Relaxed structures: AlAs/Al0.4375Ga0.5625As on AlP0.8125Sb0.1875(001)

Each layer is strained to the substrate's lattice, and an alloy is one quasirandom cell.

A superlattice of the two layers (Al34As48Ga14), relaxed in r2SCAN:
96
Lattice="7.9125 0 0 0 7.9125 0 0 0 34.3409" pbc="T T T"
Al 3.958 0.001 0.721
Al 7.911 0.001 0.719
Al 3.958 3.956 0.721
Al 7.911 3.956 0.719
As 1.978 0 2.151
As 1.978 3.956 2.151
As 5.935 3.957 2.153
As 5.935 7.911 2.153
Al 1.978 1.978 3.584
Al 5.935 1.978 3.584
Al 1.978 5.934 3.584
Al 5.935 5.934 3.585
As 0 1.978 5.016
As 3.956 1.978 5.016
As 0 5.934 5.017
As 3.956 5.934 5.017
Al 0 0 6.449
Al 3.956 0 6.449
Al 0 3.956 6.449
Al 3.956 3.956 6.449
As 1.978 0 7.882
As 5.934 0 7.881
As 1.978 3.956 7.882
As 5.934 3.956 7.881
Al 1.978 1.978 9.314
Al 5.934 1.978 9.314
Al 1.978 5.934 9.314
Al 5.934 5.934 9.314
As 0 1.978 10.747
As 3.956 1.978 10.746
As 0 5.934 10.747
As 3.956 5.934 10.746
Al 0 0 12.179
Al 3.956 0 12.178
Al 0 3.956 12.18
Al 3.956 3.956 12.179
As 1.979 0 13.612
As 5.933 0 13.611
As 1.979 3.956 13.612
As 5.933 3.956 13.612
Al 1.978 1.978 15.045
Al 5.935 1.978 15.045
Al 1.977 5.934 15.044
Al 5.935 5.935 15.043
As 0 1.978 16.476
As 3.956 1.978 16.475
As 3.957 5.935 16.473
As 7.911 5.935 16.473
Al 0.001 3.958 17.902
Ga 3.958 3.958 17.909
Al 0.001 7.911 17.903
Ga 3.957 7.911 17.911
As 1.975 0.003 19.337
As 5.938 0 19.337
As 1.977 3.953 19.334
As 5.937 3.956 19.335
Al 1.98 1.98 20.766
Ga 5.93 1.98 20.769
Ga 1.981 5.933 20.762
Ga 5.93 5.932 20.765
As 0.001 1.975 22.193
As 3.954 1.979 22.197
As 0 5.937 22.191
As 3.956 5.934 22.195
Al 7.911 -0.001 23.622
Ga 3.959 3.958 23.623
Ga 7.911 3.958 23.618
Ga 3.96 7.911 23.625
As 1.977 0.001 25.052
As 5.937 0.002 25.055
As 1.979 3.956 25.052
As 5.934 3.953 25.054
Al 1.98 1.978 26.481
Al 5.933 1.977 26.488
Al 1.978 5.935 26.476
Ga 5.93 5.933 26.481
As 0.001 1.978 27.911
As 3.955 1.98 27.914
As 0.001 5.934 27.909
As 3.953 5.933 27.912
Al 0 3.958 29.337
Ga 3.959 3.959 29.348
Al 0 7.91 29.338
Ga 3.959 7.911 29.347
As 1.975 0.002 30.77
As 5.939 0 30.771
As 1.975 3.955 30.77
As 5.939 3.956 30.772
Al 1.981 1.978 32.199
Ga 5.931 1.978 32.203
Ga 1.981 5.934 32.198
Ga 5.931 5.934 32.201
As 0.004 1.978 33.63
As 3.953 1.978 33.634
As 0 5.935 33.631
As 3.956 5.934 33.634
